Relaxed structures from a DFT study of La in place of Hf paired with a vacancy of O at the 180° domain wall on (010) in polar orthorhombic (Pca21) Hf0.5Zr0.5O2

They can include metastable forms and reference structures, such as a clean host or a free molecule. Learned potentials proposed many of the starting structures, and made any amorphous part.

The defect with the wall at one place (Hf35LaO143Zr36, charge +1), relaxed in r2SCAN+rVV10:
215
Lattice="5.0629 5.2509 0 -5.0629 5.2509 0 -0.0001 0.0004 45.5355" pbc="T T T"
O -1.237 1.557 -0.004
O 1.264 3.783 -0.004
O -1.246 4.102 0.022
O 3.817 4.102 0.022
O -3.784 6.328 0.032
O 1.279 6.328 0.032
O -1.237 6.808 -0.004
O 1.264 9.034 -0.004
Hf 0.064 2.565 1.223
Zr -2.426 5.35 1.248
Zr 2.637 5.35 1.248
Hf 0.064 7.816 1.223
O 1.789 1.96 2.245
O 1.789 7.211 2.245
O -0.738 0.82 2.285
O -0.738 6.071 2.285
O -0.825 3.48 2.8
O -0.825 8.731 2.8
O -3.357 4.55 2.85
O 1.706 4.55 2.85
Zr -2.538 2.806 3.889
Zr 2.525 2.806 3.889
Hf -0.009 5.14 3.907
Hf -0.009 10.391 3.907
O -1.252 1.464 4.899
O -3.798 6.488 4.897
O 1.265 6.488 4.897
O -1.252 6.715 4.899
O 1.268 3.869 5.257
O -1.247 4.08 5.256
O 3.816 4.08 5.256
O 1.268 9.12 5.257
Hf 0.003 2.503 6.245
Hf 0.003 7.754 6.245
Zr -2.527 5.443 6.251
Zr 2.536 5.443 6.251
O 1.811 1.979 7.239
O 1.811 7.23 7.239
O -0.711 0.766 7.265
O -0.711 6.017 7.265
O -0.705 3.387 7.929
O -0.705 8.638 7.929
O -3.247 4.608 7.955
O 1.816 4.608 7.955
Zr -2.526 2.819 8.922
Zr 2.537 2.819 8.922
Hf 0.004 5.127 8.929
Hf 0.003 10.378 8.929
O -1.258 1.453 9.941
O -3.806 6.494 9.938
O 1.257 6.494 9.938
O -1.258 6.704 9.941
O 1.269 3.856 10.295
O -1.248 4.095 10.292
O 3.815 4.095 10.292
O 1.269 9.107 10.296
Hf -0.017 2.516 11.267
Zr -2.546 5.429 11.287
Zr 2.516 5.429 11.287
Hf -0.017 7.767 11.267
O 1.67 1.905 12.357
O -0.862 6.126 12.411
O 4.201 6.126 12.412
O 1.67 7.156 12.356
O -0.75 3.455 12.896
O -3.284 4.577 12.941
O 1.779 4.577 12.941
O -0.749 8.706 12.896
Zr -2.423 2.719 13.919
Hf -5.002 5.188 13.95
Hf 0.061 5.188 13.949
Zr -2.422 7.97 13.919
O -1.28 1.471 15.182
O 1.285 3.691 15.155
O -1.229 4.175 15.193
O 3.833 4.176 15.192
O -3.834 6.397 15.214
O 1.23 6.396 15.214
O -1.28 6.721 15.183
O 1.286 8.941 15.155
Hf -0.043 2.694 16.357
Zr -2.612 5.146 16.376
Zr 2.45 5.146 16.376
Hf -0.042 7.945 16.359
O -1.784 3.283 17.403
O 0.744 4.444 17.443
O -1.786 8.532 17.402
O 0.74 9.699 17.439
O 0.778 1.798 17.993
O -1.752 5.93 18.04
O 3.315 5.933 18.036
O 0.778 7.049 17.992
Hf -0.005 0.118 19.045
Hf -0.007 5.361 19.048
Zr -2.543 7.696 19.025
Zr 2.526 7.695 19.027
O 1.241 3.79 20.064
O -1.27 4.002 20.064
O 3.787 4.006 20.055
O 1.245 9.055 20.053
O -1.296 1.377 20.432
O -3.848 6.434 20.442
O 1.218 6.432 20.428
O -1.3 6.629 20.433
Hf -0.027 2.746 21.396
Zr -2.564 5.057 21.386
Zr 2.502 5.058 21.38
Hf -0.034 8.019 21.363
O -1.867 3.258 22.384
O 0.644 4.501 22.397
O -1.861 8.509 22.4
O 0.63 9.768 22.396
O -1.893 5.884 23.139
O 3.185 5.856 23.128
O 0.643 7.133 23.087
O 0.64 1.886 23.169
Hf -0.029 5.426 24.041
Zr 2.469 7.659 24.041
Hf -0.035 0.12 24.1
Zr -2.559 7.684 24.076
O 1.234 3.885 25.018
O -1.272 3.981 25.027
O 1.254 9.101 24.987
O 3.781 3.977 25.119
O 3.729 6.621 25.449
O 1.19 6.444 25.493
O -1.322 6.614 25.469
O 1.175 1.264 25.646
Hf -0.105 2.864 26.231
Hf -0.018 7.989 26.424
Zr -2.527 5.045 26.453
Zr 2.486 5.034 26.456
O 0.857 9.604 27.33
O -1.698 3.322 27.494
O 0.732 4.284 27.519
O -1.723 8.632 27.57
O 3.051 6.028 28.097
O -2.087 5.98 28.218
O 0.543 7.09 28.18
La -0.001 0.072 29.12
Hf -0.001 5.34 29.209
Zr 2.473 7.701 29.204
Zr -2.366 7.759 29.347
O 1.22 3.798 30.111
O -1.296 4.045 30.18
O 1.283 8.946 30.331
O 3.756 3.961 30.35
O 1.247 6.365 30.526
O -1.34 1.476 30.602
O -3.724 6.591 30.587
O -1.192 6.603 30.591
Hf -0.002 2.772 31.585
Zr -2.535 5.067 31.618
Zr 2.507 5.101 31.651
Hf 0.01 7.984 31.67
O -1.796 3.314 32.593
O -4.361 4.526 32.591
O 0.705 4.511 32.565
O -1.807 8.531 32.615
O 0.713 1.883 33.264
O -1.772 5.924 33.277
O 3.279 5.919 33.297
O 0.783 7.094 33.267
Hf 0.026 0.145 34.309
Hf 0.023 5.384 34.311
Zr -2.518 7.69 34.307
Zr 2.578 7.702 34.311
O 1.263 3.827 35.248
O 1.269 9.071 35.247
O -1.246 4.014 35.264
O 3.816 4.014 35.261
O -3.78 6.449 35.648
O 1.285 6.451 35.646
O -1.227 6.625 35.638
O -1.228 1.382 35.65
Hf 0.024 2.77 36.646
Zr 2.553 5.066 36.649
Hf 0.022 8.018 36.636
Zr -2.513 5.064 36.653
O -1.806 3.271 37.6
O 0.717 4.508 37.627
O -1.809 8.518 37.596
O 0.716 9.758 37.625
O 0.722 1.876 38.307
O -1.799 5.903 38.332
O 3.265 5.902 38.332
O 0.72 7.129 38.305
Hf 0.02 0.135 39.329
Hf 0.02 5.387 39.329
Zr -2.512 7.695 39.324
Zr 2.549 7.693 39.324
O 1.267 3.811 40.302
O -1.248 4.015 40.3
O 3.815 4.015 40.3
O 1.267 9.062 40.302
O -1.237 1.395 40.667
O -3.783 6.428 40.665
O 1.28 6.428 40.665
O -1.237 6.647 40.667
Hf 0.032 2.748 41.665
Zr -2.501 5.08 41.683
Zr 2.562 5.08 41.683
Hf 0.032 7.999 41.666
O -1.696 3.328 42.703
O -1.696 8.579 42.703
O -4.229 4.419 42.751
O 0.834 4.419 42.751
O 0.765 1.823 43.282
O -1.762 5.923 43.32
O 3.3 5.922 43.321
O 0.765 7.074 43.282
Zr -2.603 7.785 44.329
Zr 2.461 7.785 44.329
Hf -0.032 0.073 44.351
Hf -0.031 5.324 44.351

The defect with the wall at one place (Hf35LaO143Zr36, charge +1), relaxed in r2SCAN+rVV10:
215
Lattice="5.0629 5.2509 0 -5.0629 5.2509 0 -0.0001 0.0004 45.5355" pbc="T T T"
O -1.315 4.091 0.006
O 3.747 4.091 0.006
Hf -0.051 2.54 1.15
Zr -2.546 5.333 1.168
Zr 2.516 5.335 1.17
Hf -0.047 7.791 1.153
O 1.677 1.935 2.205
O -0.845 6.039 2.243
O 4.223 6.035 2.236
O 1.689 7.194 2.199
O -0.881 3.428 2.782
O -3.413 4.545 2.832
O 1.647 4.542 2.83
O -0.878 8.682 2.786
Zr -2.623 2.784 3.821
Zr 2.438 2.781 3.816
Hf -0.097 5.112 3.839
Hf -0.087 10.372 3.834
O 1.164 6.47 4.845
O -1.348 1.431 4.856
O -3.885 6.467 4.873
O -1.357 6.685 4.865
O 1.2 3.837 5.233
O -1.324 4.059 5.218
O 3.745 4.051 5.213
O 1.198 9.102 5.236
Hf -0.078 2.465 6.188
Zr -2.611 5.416 6.192
Zr 2.463 5.409 6.165
Hf -0.091 7.738 6.161
O -0.781 6.007 7.213
O 4.295 5.961 7.201
O 1.718 7.197 7.16
O 1.706 1.936 7.272
O -0.79 3.372 7.857
O 1.767 4.585 7.92
O -0.744 8.617 7.909
O -3.299 4.629 7.968
Zr -2.657 2.773 8.812
Hf -0.034 5.099 8.816
Zr 2.492 2.807 8.905
Hf -0.072 10.353 8.9
O -1.352 1.417 9.73
O 1.19 6.463 9.874
O -1.325 6.636 9.876
O 1.216 1.268 10.194
O -1.321 3.989 10.175
O 3.737 4.047 10.248
O 1.193 3.818 10.302
O 1.204 9.08 10.278
Hf -0.231 2.506 11.116
Zr -2.471 5.278 11.172
Hf -0.056 7.687 11.25
Zr 2.432 5.414 11.262
O 4.235 6.031 12.03
O -0.677 5.879 12.192
O 1.769 7.241 12.274
O -0.956 8.433 12.861
O -0.587 3.246 12.97
O 1.823 4.498 13.004
O -3.014 4.698 12.966
La 5.003 5.191 13.95
Zr -2.52 2.833 14.036
Hf -0.001 5.133 14.001
Zr 2.57 2.914 14.265
O 1.351 1.418 15.033
O 1.28 6.513 14.96
O -1.197 6.679 14.986
O -1.329 1.578 15.151
O -1.247 4.115 15.322
O 1.324 9.095 15.437
O 1.217 4.003 15.46
O 3.723 3.946 15.555
Hf 0.01 2.55 16.44
Zr -2.507 5.455 16.412
Hf 0.025 7.732 16.426
Zr 2.506 5.512 16.465
O -0.656 0.745 17.376
O 1.846 2.007 17.38
O -0.677 5.988 17.381
O 1.815 7.234 17.407
O -0.726 3.407 18.082
O -3.227 4.627 18.107
O 1.827 4.621 18.136
O -0.658 8.614 18.119
Zr -2.552 2.848 19.132
Zr 2.532 2.831 19.114
Hf -0.011 5.133 19.128
Hf -0.006 10.379 19.104
O -1.26 1.449 20.049
O -3.805 6.52 20.058
O 1.254 6.523 20.067
O -1.257 6.689 20.061
O 1.238 3.896 20.46
O -1.274 4.069 20.459
O 3.791 4.072 20.46
O 1.243 9.156 20.465
Hf -0.015 2.5 21.442
Hf -0.016 7.756 21.447
Zr -2.548 5.463 21.458
Zr 2.519 5.458 21.453
O -0.708 0.761 22.428
O 1.813 2.001 22.403
O -0.709 6.015 22.432
O 1.815 7.253 22.402
O -0.714 3.389 23.113
O -3.258 4.623 23.144
O 1.806 4.622 23.14
O -0.715 8.64 23.116
Zr -2.551 2.827 24.127
Zr 2.512 2.828 24.129
Hf -0.021 5.131 24.131
Hf -0.022 10.384 24.133
O -1.274 1.456 25.106
O -3.822 6.506 25.105
O 1.241 6.505 25.105
O -1.274 6.707 25.107
O 1.232 3.872 25.474
O -1.283 4.091 25.47
O 3.779 4.091 25.471
O 1.232 9.123 25.474
Hf -0.042 2.519 26.466
Zr -2.571 5.436 26.486
Zr 2.491 5.437 26.486
Hf -0.042 7.769 26.466
O 1.681 1.936 27.507
O 1.681 7.187 27.507
O -0.847 6.1 27.556
O 4.216 6.1 27.555
O -0.782 3.442 28.085
O -3.315 4.597 28.126
O 1.747 4.596 28.126
O -0.781 8.693 28.085
Zr -2.478 2.729 29.129
Zr 2.585 2.729 29.129
Hf 0.011 5.187 29.153
Hf 0.011 10.438 29.152
O -1.291 1.473 30.332
O 1.215 3.701 30.333
O -1.291 6.724 30.332
O 1.215 8.952 30.333
O -1.299 4.181 30.372
O 3.764 4.181 30.372
O -3.846 6.409 30.368
O 1.217 6.409 30.367
Hf -0.091 2.693 31.557
Zr -2.667 5.154 31.582
Zr 2.397 5.154 31.582
Hf -0.091 7.944 31.557
O -1.823 3.288 32.581
O 0.706 4.437 32.622
O -1.823 8.539 32.581
O 0.706 9.688 32.622
O 0.778 1.777 33.143
O 0.778 7.028 33.143
O -1.751 5.95 33.193
O 3.312 5.95 33.193
Hf -0.034 0.111 34.242
Hf -0.034 5.362 34.242
Zr -2.568 7.697 34.222
Zr 2.495 7.697 34.222
O 1.206 3.788 35.236
O -1.31 4.014 35.233
O 3.753 4.014 35.233
O 1.206 9.039 35.236
O -1.316 1.38 35.595
O -3.864 6.423 35.595
O 1.199 6.423 35.595
O -1.316 6.631 35.595
Hf -0.054 2.747 36.578
Zr -2.586 5.057 36.583
Zr 2.477 5.057 36.583
Hf -0.054 7.998 36.578
O -1.865 3.269 37.574
O 0.657 4.483 37.602
O -1.865 8.52 37.574
O 0.657 9.734 37.601
O 0.642 1.861 38.266
O -1.878 5.891 38.291
O 3.185 5.891 38.291
O 0.642 7.112 38.266
Hf -0.068 0.119 39.261
Hf -0.068 5.37 39.261
Zr -2.601 7.68 39.253
Zr 2.462 7.68 39.253
O 1.191 3.792 40.277
O -1.324 4.004 40.274
O 3.739 4.004 40.273
O 1.191 9.043 40.277
O -1.338 1.391 40.63
O -3.884 6.402 40.627
O 1.179 6.402 40.627
O -1.339 6.642 40.63
Hf -0.055 2.729 41.6
Zr -2.588 5.066 41.617
Zr 2.475 5.066 41.617
Hf -0.055 7.981 41.599
O -1.737 3.344 42.696
O -1.737 8.595 42.696
O 0.795 4.365 42.75
O 0.795 9.615 42.751
O 0.669 1.786 43.228
O 0.668 7.036 43.228
O -1.859 5.924 43.272
O 3.204 5.924 43.271
Zr 2.34 2.524 44.249
Zr 2.339 7.774 44.248
Hf -0.148 5.301 44.277
Hf 4.915 5.301 44.277
O -1.38 1.545 45.489
O 1.196 3.763 45.523
O -3.925 6.31 45.522
O 1.137 6.31 45.522
O -1.379 6.796 45.493
O 1.196 9.015 45.522

The defect with the wall at one place (Hf35LaO143Zr36, charge +1), relaxed in r2SCAN+rVV10:
215
Lattice="5.0629 5.2509 0 -5.0629 5.2509 0 -0.0001 0.0004 45.5355" pbc="T T T"
O -1.271 4.107 0.014
O 3.792 4.107 0.014
O -3.837 6.333 0.014
O 1.226 6.333 0.014
Hf 0.028 2.563 1.195
Zr -2.468 5.355 1.216
Zr 2.595 5.355 1.216
Hf 0.028 7.814 1.195
O 1.757 1.962 2.231
O 1.757 7.212 2.231
O -0.769 0.811 2.268
O -0.769 6.062 2.268
O -0.827 3.466 2.798
O -3.36 4.554 2.845
O 1.703 4.554 2.845
O -0.827 8.717 2.798
Zr -2.55 2.801 3.863
Zr 2.513 2.801 3.863
Hf -0.021 5.138 3.88
Hf -0.022 10.389 3.88
O -1.265 1.458 4.889
O -3.811 6.483 4.886
O 1.251 6.483 4.886
O -1.265 6.709 4.89
O 1.266 3.863 5.247
O -1.249 4.076 5.246
O 3.814 4.075 5.247
O 1.265 9.114 5.247
Hf 0 2.497 6.22
Zr -2.532 5.437 6.226
Zr 2.531 5.436 6.226
Hf 0 7.748 6.22
O 1.805 1.969 7.233
O 1.805 7.219 7.231
O -0.715 0.762 7.257
O -0.717 6.016 7.261
O -0.693 3.38 7.917
O -3.235 4.599 7.943
O 1.83 4.599 7.945
O -0.692 8.63 7.92
Zr -2.508 2.81 8.896
Zr 2.557 2.807 8.899
Hf 0.022 5.121 8.905
Hf 0.021 10.372 8.905
O -1.242 1.446 9.932
O -3.786 6.479 9.936
O 1.274 6.481 9.935
O -1.24 6.699 9.946
O 1.297 3.839 10.286
O -1.221 4.093 10.277
O 3.844 4.09 10.283
O 1.297 9.092 10.287
Hf 0.008 2.503 11.242
Hf 0.012 7.759 11.249
Zr -2.522 5.416 11.273
Zr 2.542 5.418 11.27
O 1.661 1.874 12.375
O 4.206 6.134 12.418
O -0.874 6.152 12.447
O 1.673 7.128 12.363
O -0.724 3.469 12.858
O 1.819 4.549 12.928
O -3.252 4.559 12.929
O -0.711 8.716 12.882
Zr -2.363 2.7 13.888
Hf -4.957 5.184 13.936
Hf 0.11 5.165 13.924
Zr -2.352 7.934 13.884
O -1.233 1.45 15.148
O 1.353 3.633 15.138
O 1.355 8.915 15.145
O -1.152 4.145 15.179
O 3.901 4.145 15.197
O 1.264 6.368 15.208
O -1.253 6.703 15.21
O -3.805 6.343 15.261
Zr 2.496 5.118 16.338
Hf 0.018 7.931 16.335
Hf 0.031 2.638 16.354
Zr -2.539 5.105 16.374
O -1.715 3.248 17.363
O 0.792 4.407 17.407
O -4.239 4.401 17.455
O -1.701 8.506 17.456
O 3.403 5.896 17.953
O 0.821 7.002 17.965
O 0.854 1.776 18.059
O -1.721 5.889 18.081
Hf 0.076 5.337 19.009
Zr -2.454 7.668 19.049
Zr 2.566 7.661 18.962
Hf 0.048 0.082 19.058
O 1.274 3.823 20.028
O -1.227 3.933 20.017
O 1.3 9.049 20.084
O -1.199 1.399 20.245
O 3.835 3.981 20.161
O 1.37 6.337 20.372
O -1.176 6.615 20.461
O -3.822 6.365 20.621
Hf -0.019 2.775 21.262
Zr -2.398 5.031 21.421
Hf 0.179 7.903 21.431
Zr 2.593 4.991 21.471
O 1.55 3.449 22.5
O -0.861 4.105 22.55
O -3.486 3.727 22.628
O 3.526 6.5 22.728
O -1.083 8.877 22.712
O 0.789 6.526 22.902
O -2.3 6.169 23.149
La -4.954 5.303 23.983
Zr 2.532 2.689 24.188
Hf -0.265 5.321 24.195
Zr 2.349 7.623 24.188
O 1.03 3.873 25.063
O -1.505 4.005 25.17
O 3.637 4.048 25.277
O 1.151 8.923 25.312
O 1.19 6.412 25.435
O -1.366 1.423 25.507
O -1.261 6.628 25.472
O 1.29 1.407 25.551
Hf -0.104 2.771 26.531
Zr -2.667 5.087 26.595
Zr 2.424 5.138 26.593
Hf -0.136 7.998 26.616
O 0.607 4.533 27.509
O -1.889 3.322 27.561
O 3.141 3.31 27.556
O 0.598 9.799 27.554
O 0.624 1.902 28.222
O -1.852 5.957 28.215
O 0.687 7.118 28.204
O 3.191 5.943 28.252
Hf -0.062 5.403 29.25
Hf -0.068 0.172 29.269
Zr -2.612 7.714 29.259
Zr 2.483 7.722 29.262
O 1.175 3.849 30.201
O -1.333 4.037 30.216
O 3.725 4.032 30.212
O 1.18 9.094 30.202
O -1.319 1.402 30.61
O -3.867 6.474 30.606
O 1.193 6.469 30.595
O -1.318 6.646 30.586
Hf -0.063 2.793 31.599
Zr -2.597 5.084 31.603
Zr 2.465 5.086 31.601
Hf -0.066 8.037 31.586
O -1.896 3.287 32.548
O 3.162 3.283 32.542
O 0.627 4.533 32.575
O 0.625 9.783 32.571
O 0.639 1.902 33.268
O -1.878 5.917 33.291
O 3.182 5.914 33.294
O 0.64 7.153 33.263
Hf -0.045 0.16 34.283
Hf -0.045 5.414 34.285
Zr -2.577 7.706 34.277
Zr 2.485 7.704 34.278
O 1.208 3.844 35.236
O -1.308 4.017 35.234
O 3.755 4.016 35.233
O 1.208 9.094 35.235
O -1.3 1.39 35.635
O -3.846 6.468 35.632
O 1.216 6.469 35.632
O -1.3 6.642 35.634
Hf -0.039 2.783 36.61
Zr -2.572 5.078 36.618
Zr 2.491 5.078 36.618
Hf -0.039 8.034 36.611
O -1.865 3.288 37.58
O 0.657 4.522 37.607
O -1.865 8.539 37.58
O 0.656 9.773 37.607
O 0.656 1.896 38.291
O -1.864 5.912 38.317
O 3.199 5.912 38.317
O 0.656 7.147 38.291
Hf -0.039 0.15 39.3
Hf -0.039 5.401 39.3
Zr -2.571 7.705 39.293
Zr 2.492 7.705 39.293
O 1.218 3.824 40.287
O -1.297 4.026 40.285
O 3.766 4.026 40.285
O 1.218 9.075 40.287
O -3.842 6.437 40.648
O 1.221 6.437 40.648
O -1.296 1.411 40.651
O -1.296 6.661 40.651
Hf -0.017 2.758 41.637
Hf -0.017 8.009 41.637
Zr -2.551 5.092 41.654
Zr 2.512 5.092 41.654
O -1.732 3.347 42.693
O 0.799 4.419 42.742
O -1.731 8.598 42.693
O 0.799 9.67 42.742
O 0.717 1.831 43.263
O -1.81 5.934 43.302
O 3.253 5.934 43.302
O 0.717 7.082 43.263
Zr 2.413 2.541 44.298
Hf -0.081 5.332 44.321
Hf 4.982 5.332 44.321
Zr 2.413 7.792 44.298
O -1.29 1.563 45.517
O 1.24 3.79 45.529
O -1.29 6.814 45.517
O 1.24 9.041 45.529

The defect with the wall at one place (Hf35LaO143Zr36, charge +1), relaxed in r2SCAN+rVV10:
215
Lattice="5.0629 5.2509 0 -5.0629 5.2509 0 -0.0001 0.0004 45.5355" pbc="T T T"
O -1.266 4.112 0.021
O 3.797 4.112 0.021
O -3.821 6.339 0.022
O 1.242 6.339 0.022
Hf 0.032 2.578 1.202
Zr -2.454 5.367 1.226
Zr 2.609 5.366 1.226
Hf 0.032 7.829 1.202
O 1.766 1.986 2.227
O 1.766 7.236 2.227
O -0.763 0.834 2.269
O -0.763 6.085 2.269
O -0.837 3.491 2.795
O -3.371 4.577 2.844
O 1.692 4.577 2.845
O -0.837 8.742 2.795
Zr -2.562 2.829 3.868
Zr 2.5 2.828 3.868
Hf -0.032 5.16 3.889
Hf -0.032 10.41 3.889
O -1.278 1.482 4.882
O -3.825 6.514 4.879
O 1.238 6.514 4.88
O -1.278 6.733 4.882
O 1.247 3.896 5.247
O -1.269 4.099 5.246
O 3.794 4.098 5.246
O 1.247 9.147 5.247
Hf -0.019 2.525 6.222
Zr -2.549 5.47 6.226
Zr 2.514 5.469 6.226
Hf -0.019 7.776 6.222
O -0.716 0.781 7.237
O 1.804 2.013 7.212
O -0.718 6.034 7.239
O 1.804 7.263 7.212
O -0.715 3.404 7.922
O -3.257 4.644 7.949
O 1.807 4.644 7.95
O -0.714 8.655 7.923
Zr -2.556 2.854 8.9
Zr 2.509 2.854 8.9
Hf -0.023 5.147 8.909
Hf -0.025 10.397 8.909
O 1.231 1.292 9.893
O -1.287 1.462 9.892
O 1.228 6.543 9.895
O -1.286 6.715 9.899
O 1.244 3.913 10.294
O -1.273 4.094 10.29
O 3.791 4.091 10.294
O 1.244 9.167 10.293
Hf -0.029 2.524 11.231
Zr -2.558 5.48 11.236
Zr 2.507 5.479 11.241
Hf -0.025 7.778 11.238
O 1.788 2.01 12.246
O 1.804 7.269 12.232
O -0.717 0.785 12.258
O -0.732 6.049 12.273
O -0.706 3.407 12.939
O 1.82 4.647 12.975
O -3.248 4.656 12.976
O -0.693 8.655 12.959
Zr 2.523 2.849 13.915
Zr -2.543 2.868 13.91
Hf -0.013 5.149 13.919
Hf -0.003 10.416 13.924
O -1.279 1.483 14.91
O 1.226 6.546 14.916
O -3.813 6.529 14.974
O -1.285 6.727 14.965
O 1.261 3.887 15.306
O -1.264 4.134 15.291
O 3.809 4.112 15.301
O 1.266 9.162 15.329
Zr 2.517 5.472 16.249
Hf -0.026 7.803 16.23
Hf -0.036 2.529 16.262
Zr -2.552 5.462 16.315
O -0.816 0.851 17.326
O 1.695 7.219 17.271
O 1.632 1.953 17.438
O -0.858 6.219 17.453
O -0.801 3.538 17.839
O 1.786 4.614 17.931
O -0.682 8.778 17.938
O -3.254 4.703 18.045
Zr -2.503 2.772 18.858
Hf 0.052 5.148 18.923
Zr -2.335 8.072 18.871
Hf -5.049 5.253 19.023
O -1.145 1.61 19.838
O 1.336 6.359 20.074
O 1.235 3.619 20.172
O -1.388 6.702 20.195
O 1.221 8.945 20.167
O -1.215 4.109 20.254
O 3.757 4.229 20.278
O -4.089 6.189 20.769
Hf -0.169 2.627 21.326
Hf -0.01 7.801 21.358
Zr -2.597 4.997 21.474
Zr 2.29 5.044 21.522
O 0.471 6.162 22.451
O 3.499 6.444 22.561
O 1.374 8.825 22.642
O 1.293 3.691 22.748
O -1.259 8.69 22.721
O -1.186 3.78 22.78
O -2.731 6.158 23.101
La -4.987 5.197 23.965
Zr -2.451 2.58 24.144
Hf 0.014 5.062 24.113
Zr -2.478 7.832 24.216
O 1.528 6.173 24.952
O 1.141 3.693 25.239
O 3.686 4.036 25.332
O -1.376 4.056 25.265
O -1.003 6.643 25.262
O 1.245 8.804 25.354
O -1.215 1.479 25.466
O -3.667 6.499 25.618
Hf -0.011 2.671 26.628
Zr -2.616 5.035 26.629
Zr 2.447 5.158 26.567
Hf -0.165 7.987 26.641
O -1.747 3.317 27.631
O 3.213 3.337 27.61
O 0.722 4.481 27.551
O 0.708 9.71 27.619
O 0.886 7.001 28.046
O -1.681 6.015 28.138
O 3.361 5.953 28.192
O 0.772 1.823 28.271
Hf 0.005 5.358 29.238
Hf -0.001 0.122 29.297
Zr -2.54 7.689 29.296
Zr 2.553 7.677 29.254
O 1.232 3.802 30.227
O -1.275 4.02 30.228
O 3.778 4.014 30.242
O 1.236 9.032 30.22
O -1.263 1.371 30.613
O -3.802 6.427 30.639
O 1.246 6.424 30.557
O -1.254 6.617 30.583
Hf -0.01 2.757 31.615
Zr -2.536 5.043 31.622
Zr 2.507 5.06 31.621
Hf -0.012 8.004 31.606
O -1.838 3.252 32.563
O 0.679 4.501 32.589
O -1.845 8.505 32.557
O 0.684 9.744 32.59
O 0.691 1.87 33.283
O -1.818 5.894 33.296
O 3.241 5.886 33.303
O 0.711 7.107 33.258
Hf 0.004 0.129 34.298
Hf 0.003 5.383 34.302
Zr -2.531 7.679 34.293
Zr 2.536 7.675 34.296
O 1.25 3.816 35.246
O -1.266 3.992 35.243
O 3.797 3.991 35.244
O 1.251 9.063 35.245
O -1.254 1.362 35.646
O -3.8 6.441 35.643
O 1.262 6.444 35.641
O -1.253 6.615 35.641
Hf 0.001 2.759 36.624
Zr -2.531 5.052 36.633
Zr 2.532 5.052 36.634
Hf 0 8.011 36.624
O -1.828 3.263 37.588
O 0.692 4.501 37.615
O -1.829 8.514 37.588
O 0.692 9.752 37.615
O 0.692 1.873 38.299
O -1.829 5.893 38.324
O 3.233 5.892 38.326
O 0.693 7.124 38.299
Hf -0.006 0.13 39.312
Hf -0.006 5.381 39.312
Zr -2.539 7.687 39.307
Zr 2.524 7.687 39.307
O 1.245 3.807 40.292
O -1.27 4.01 40.29
O 3.793 4.009 40.291
O 1.245 9.058 40.292
O -1.264 1.392 40.658
O -3.811 6.423 40.655
O 1.252 6.423 40.655
O -1.264 6.643 40.658
Hf 0.007 2.746 41.645
Hf 0.007 7.997 41.645
Zr -2.525 5.077 41.666
Zr 2.538 5.077 41.666
O -1.714 3.33 42.694
O -4.248 4.412 42.745
O 0.815 4.412 42.745
O -1.714 8.581 42.694
O 0.736 1.82 43.268
O -1.793 5.921 43.31
O 3.27 5.921 43.31
O 0.737 7.071 43.268
Hf -0.06 0.077 44.332
Zr 2.425 2.54 44.307
Hf -0.06 5.328 44.332
Zr 2.425 7.791 44.307
O -1.272 1.568 45.515
O 1.243 3.795 45.519
O -1.272 6.819 45.515
O 1.243 9.046 45.519
